Relaxed structures from a DFT study of C on O's site next to C on Si's site in SiO2 (P3221)

They can include metastable forms, forms that only their symmetry keeps from distorting, and reference structures, such as a clean host or a free molecule. Many lattices were held, and may come from another functional. Learned potentials proposed many of the starting structures, and made any amorphous part.

A supercell with the defect (2 C, 95 O and 47 Si atoms), relaxed in r2SCAN:
144
Lattice="-12.2981 4.2602 0 -2.4596 -12.7805 0 7.3788 4.2602 10.8321" pbc="T T T"
Si -8.845 -6.338 0.015
Si -6.118 -2.02 0.02
Si -1.14 -1.995 0.002
Si -8.503 2.318 0.012
Si -6.002 -10.496 0.063
O -7.033 2.56 0.642
O -4.518 -10.274 0.669
O -10.263 -6.748 0.669
O -2.402 -6.071 0.728
O -9.637 -1.78 0.666
O -4.683 -1.716 0.692
O -11.983 2.494 0.667
O -5.002 -6.722 0.914
C -13.178 -6.506 0.864
O -12.175 -2.494 1.026
O -7.639 -6.222 1.075
O -7.159 -2.571 1.129
O -2.181 -2.454 1.139
O -9.491 1.828 1.189
O -4.572 1.795 1.217
O -1.941 -10.47 1.725
Si -11.505 -6.659 1.698
Si -1.279 -6.51 1.793
Si -8.612 -2.322 1.793
Si -3.624 -2.215 1.806
Si -10.964 1.992 1.822
Si -6.059 2.009 1.819
Si -3.55 -10.614 1.924
Si -6.282 -6.577 1.874
O -9.204 -3.694 2.399
O -4.147 -3.607 2.425
O -11.444 0.559 2.388
O -6.64 0.621 2.408
O -1.767 -7.844 2.536
O -1.553 0.705 2.46
O -11.476 -7.994 2.618
O -6.5 -7.988 2.626
O -11.215 -5.402 2.707
O -1.135 -5.34 2.889
O -3.474 -1.084 2.95
O -6 -5.415 2.961
O -8.461 -1.208 2.956
O 1.365 -1.21 3.05
O -6.012 3.09 3.019
O -3.784 -9.513 3.089
Si -10.242 -4.351 3.456
Si -0.144 -4.255 3.534
Si -5.077 -4.249 3.577
Si -7.542 -0.042 3.582
Si -2.524 0.057 3.584
Si -7.532 -8.58 3.719
Si -2.698 -8.476 3.693
Si -9.981 4.159 3.749
O -11.185 -3.199 4.1
O -1.035 -3.044 4.113
O -6.046 -3.121 4.199
O -3.494 1.166 4.241
O -8.456 -7.394 4.293
O -8.51 1.051 4.272
O -3.561 -7.32 4.401
O 1.389 1.044 4.406
O -9.34 -4.992 4.643
O 0.717 -4.926 4.727
O -6.559 -0.621 4.733
O -1.583 -0.556 4.747
O -1.731 -9.19 4.766
O -4.11 -4.794 4.751
O -9.032 3.527 4.894
O -4.249 3.573 4.952
Si 1.196 -6.363 5.287
Si -1.066 -1.971 5.316
Si -8.622 -6.226 5.389
Si -6.066 -2.016 5.377
Si -3.634 -6.142 5.493
Si -8.52 2.118 5.488
Si -3.606 2.196 5.478
Si 1.307 2.265 5.46
O -9.572 -2.001 5.782
O -7.191 -5.822 6.046
O -4.599 -1.838 6.021
O 0.401 -1.815 5.96
O 2.774 2.599 6.049
O -7.041 2.234 6.118
O -2.142 2.503 6.079
O -2.181 -5.929 6.16
O 0.27 -6.794 6.542
O -7.092 -2.493 6.533
O -2.067 -2.493 6.461
O -4.706 -6.548 6.629
O -4.553 1.579 6.645
O -7.091 6.041 6.609
O 2.785 -2.604 6.677
O 0.343 1.832 6.682
Si -8.608 -2.272 7.041
Si -3.513 -2.297 7.128
Si -6.177 -6.286 7.23
Si 1.294 -2.299 7.216
Si 3.744 2.057 7.225
Si -1.156 -6.533 7.254
Si -6.006 1.861 7.301
Si -1.145 2.039 7.26
O -3.897 -3.747 7.749
O -1.707 -7.93 7.849
O 3.167 0.671 7.802
O 3.233 -7.846 7.855
O 0.714 -3.64 7.888
O -1.632 0.641 7.874
O -4.207 5.106 7.886
O 3.621 -5.219 7.982
O -6.471 0.535 8.118
O -3.437 -1.175 8.283
O 1.298 -1.119 8.32
O -5.939 3.13 8.301
O -6.066 -5.115 8.366
O -1.162 3.159 8.424
O 3.835 3.152 8.413
O -1.016 -5.499 8.484
Si -4.903 -4.145 8.946
Si 2.336 -8.489 9.035
Si -7.661 -0.179 8.956
Si -2.581 -0.015 8.993
Si 2.274 -0.005 8.958
Si -5.071 4.303 8.986
Si -0.177 4.276 9.043
Si -0.139 -4.291 9.093
O -5.426 -2.646 9.365
O 1.424 -7.358 9.732
O -1.122 -3.19 9.73
O -3.57 1.08 9.655
O 1.389 1.108 9.708
O -6.043 5.357 9.719
O -1.062 5.462 9.682
O 3.806 -3.333 9.766
O -7.123 -1.327 9.991
O 3.275 -0.725 9.993
O -1.636 -0.632 10.15
O -4.092 3.637 10.087
O 5.783 3.652 10.145
O 0.851 -4.852 10.244
O -4.161 -4.84 10.189
O 0.74 3.62 10.199
C -6.073 -2.063 10.377
Si 3.606 -2.09 10.776
Si -3.681 2.24 10.782
